Relaxed structures: In0.5Al0.1875Ga0.3125As/In0.1875Al0.8125As0.8125Sb0.1875 on InP(001)

Each layer is strained to the substrate's lattice, and an alloy is one quasirandom cell.

A superlattice of the two layers (Al23As43Ga6In19Sb5), relaxed in r2SCAN:
96
Lattice="8.3226 0 0 0 8.3226 0 0 0 34.8791" pbc="T T T"
Ga 4.155 4.198 0.685
In 8.29 8.211 0.724
In 4.189 8.302 0.688
In 0.007 4.255 0.771
As 2.212 4.189 2.156
As 6.112 4.274 2.188
As 2.088 8.309 2.224
As 6.228 8.213 2.319
In 2.122 2.112 3.722
In 6.209 2.122 3.703
Al 6.188 6.203 3.71
In 2.142 6.224 3.767
As 8.207 6.132 5.106
As 8.321 2.185 5.224
As 4.171 2.075 5.338
As 4.288 6.244 5.262
Ga 4.194 4.183 6.636
Ga 8.284 4.195 6.606
In 8.285 8.288 6.616
Ga 4.203 8.299 6.652
As 2.071 4.268 7.919
As 6.246 4.167 8.029
As 2.181 8.22 8.029
As 6.143 0.007 8.14
In 2.106 2.119 9.428
Ga 6.211 2.121 9.43
Al 2.109 6.208 9.414
Al 6.219 6.217 9.422
As -0.001 6.247 10.7
As 8.209 2.075 10.824
As 4.168 6.13 10.791
As 4.271 2.189 10.917
Ga 4.214 4.202 12.314
In 8.267 4.199 12.325
In 4.196 8.282 12.302
In 8.274 8.283 12.345
As 2.188 4.162 13.673
As 2.093 0.007 13.82
As 6.129 4.278 13.858
As 6.212 8.209 13.95
In 2.145 2.141 15.308
In 6.18 2.104 15.346
In 2.12 6.19 15.296
Al 6.188 6.221 15.366
As 8.239 6.193 16.706
As 0.018 2.125 16.789
As 4.229 6.212 16.866
As 4.143 2.113 16.997
In 0.082 8.3 18.246
Al 4.083 8.282 18.207
Al 4.177 4.208 18.329
In 8.3 4.183 18.371
As 2.199 4.204 19.778
As 2.215 8.283 19.776
Sb 6.131 8.307 19.802
As 6.118 4.2 19.853
Al 2.229 2.094 21.067
Al 6.083 2.176 21.227
Al 2.139 6.231 21.189
Al 6.201 6.172 21.319
Sb 0.039 2.021 22.515
As 0.046 6.287 22.535
As 4.102 2.115 22.668
As 4.124 6.209 22.674
Al 0.118 8.217 24.039
Al 4.061 8.318 23.977
Al 4.131 4.166 24.083
In 0.019 4.229 24.155
As 2.115 8.303 25.486
Sb 6.225 8.309 25.468
As 2.205 4.169 25.576
As 6.112 4.171 25.562
Al 2.121 2.077 26.863
Al 2.131 6.237 26.883
Al 6.192 2.156 26.963
Al 6.18 6.164 26.984
As 0.029 2.107 28.16
As 0.029 6.214 28.171
As 4.119 2.092 28.349
As 4.115 6.227 28.352
In 0.095 0.006 29.712
Al 4.124 4.174 29.743
Al 4.069 8.309 29.674
In 0.041 4.153 29.779
As 6.126 4.185 31.18
As 2.206 4.167 31.259
As 2.218 8.312 31.266
Sb 6.132 8.314 31.251
Al 2.239 2.092 32.595
Al 6.092 2.219 32.627
Al 2.14 6.224 32.633
Al 6.209 6.119 32.692
As 0.023 6.21 33.922
Sb 0.003 2.093 33.972
As 4.166 2.191 34.125
As 4.16 6.143 34.067
